Relaxed surfaces of CrV2O7 (I-4m2)

Miller indices refer to the conventional cell with roughly a = 3.6 Å, c = 16.9 Å. A slab's termination, or an adsorbate's site, needn't be the most stable one. Unless it was free, the lattice is the bulk crystal's, which may come from another functional.

A (001) slab (4 Cr, 28 O and 8 V atoms, net moment 8 μB), relaxed in r2SCAN with the first 18 atoms held:
40
Lattice="5.1185 0 0 0 5.1185 0 0 0 31.4354" pbc="T T F"
O 3.839 1.28 11.888
O 1.28 3.839 11.888
O 2.559 0 13.457
O 0 2.559 13.457
O 0 0 13.934
V 3.839 1.28 13.945
O 2.559 2.559 13.934
V 1.28 3.839 13.945
O 3.839 1.28 15.718
O 1.28 3.839 15.718
O 2.559 0 17.501
V 3.839 1.28 17.49
O 0 2.559 17.501
V 1.28 3.839 17.49
O 0 0 17.978
O 2.559 2.559 17.978
O 3.839 1.28 19.547
O 1.28 3.839 19.547
O 1.28 1.28 7.156
O 2.74 2.74 8.65
O 4.938 4.938 8.65
V 1.28 1.28 8.71
V 3.839 3.839 9.318
O 2.437 0.122 9.561
O 0.122 2.437 9.561
O 3.839 3.839 11.09
Cr 2.479 0.08 11.541
O 1.28 1.28 11.546
Cr 0.08 2.479 11.541
Cr 2.64 2.64 19.895
O 3.839 3.839 19.889
Cr 5.038 5.038 19.895
O 1.28 1.28 20.345
O 2.682 2.682 21.875
O 4.996 4.996 21.875
V 1.28 1.28 22.118
V 3.839 3.839 22.725
O 2.378 0.181 22.786
O 0.181 2.378 22.786
O 3.839 3.839 24.279

A (001) slab (2 Cr, 14 O and 4 V atoms, net moment 4.2 μB), relaxed in r2SCAN with the first 8 atoms held:
20
Lattice="3.6193 0 0 0 3.6193 0 0 0 29.8668" pbc="T T F"
O 0 1.81 11.888
O 0 0 13.672
V 0 1.81 13.661
O 1.81 1.81 14.149
O 0 1.81 15.718
Cr 1.81 1.81 16.107
O 1.81 0 16.497
O 1.81 1.81 18.065
O 1.81 0 7.282
Cr 0 0 7.739
O 0 1.81 8.06
O 0 0 9.601
V 0 1.81 10.124
O 1.81 1.81 10.109
O 0 0 18.542
V 1.81 0 18.504
O 1.81 0 20.341
V 1.81 0 22.039
O 0 0 22.445
O 1.81 1.81 22.357

A (101) slab (3 Cr, 21 O and 6 V atoms, net moment 6 μB), relaxed in r2SCAN with the first 10 atoms held:
30
Lattice="3.6193 0 0 -1.8097 8.6296 0 0 0 24.5841" pbc="T T F"
O 1.81 1.243 10.819
O 1.81 5.197 11.667
Cr 1.81 7.112 12.078
O 0 7.492 12.159
O 0 0.397 12.488
V 1.81 0.874 12.591
O 1.81 2.607 12.962
V 1.81 4.34 13.334
O 0 4.351 13.336
O 1.81 6.351 13.765
O 1.81 1.853 6.856
O 0 8.077 8.283
V 1.81 1.52 8.382
O 1.81 5.907 8.362
O 0 1.007 8.617
Cr 1.81 7.733 8.706
O 1.81 3.199 9.055
V 1.81 4.799 9.694
O 0 4.845 9.915
O 1.81 7.521 10.319
O 1.81 0.537 14.582
O 1.81 4.4 15.224
Cr 1.81 6.247 15.542
O 0 6.49 16.01
V 0 8.544 16.099
O 0 2.793 16.259
O 1.81 8.035 16.255
V 1.81 3.075 16.601
O 1.81 1.173 17.177
O 1.81 3.982 17.879

A (100) slab (6 Cr, 42 O and 12 V atoms, net moment 12 μB), relaxed in r2SCAN with the first 20 atoms held:
60
Lattice="3.6193 0 0 0 16.8754 0 0 0 23.6083" pbc="T T F"
Cr 0 0 10.899
O 1.81 0.39 10.899
O 0 1.958 10.899
V 1.81 2.447 10.899
O 1.81 4.219 10.899
O 0 6.002 10.899
V 1.81 5.991 10.899
O 1.81 8.048 10.899
O 0 10.873 10.899
O 0 14.917 10.899
O 1.81 2.435 12.709
O 1.81 6.48 12.709
Cr 1.81 8.438 12.709
O 0 8.827 12.709
O 1.81 10.396 12.709
V 0 10.884 12.709
O 0 12.657 12.709
V 0 14.429 12.709
O 1.81 14.44 12.709
O 0 16.486 12.709
O 1.81 6.523 6.375
O 1.81 3.658 6.545
O 1.81 0.118 6.86
O 0 1.697 6.978
O 0 10.854 7.052
V 1.81 2.174 7.268
O 0 14.797 7.296
Cr 0 16.649 7.309
V 1.81 5.433 7.494
O 0 5.075 7.784
V 0 10.796 8.615
O 0 8.718 8.81
O 1.81 2.435 8.89
O 0 12.577 8.944
O 1.81 10.334 8.965
V 0 14.295 8.965
O 0 16.548 9
O 1.81 6.526 9.068
Cr 1.81 8.429 9.201
O 1.81 14.442 9.152
Cr 0 16.867 14.408
O 0 6.005 14.456
O 0 14.964 14.54
O 0 1.897 14.644
V 1.81 5.858 14.644
O 1.81 8.11 14.608
O 1.81 4.14 14.664
O 0 10.873 14.718
O 1.81 0.28 14.798
V 1.81 2.359 14.993
O 1.81 13.513 15.824
V 0 13.87 16.114
O 1.81 6.36 16.312
Cr 1.81 8.211 16.299
V 0 10.612 16.34
O 1.81 2.416 16.556
O 1.81 10.134 16.631
O 0 8.556 16.748
O 0 12.096 17.064
O 0 14.961 17.233
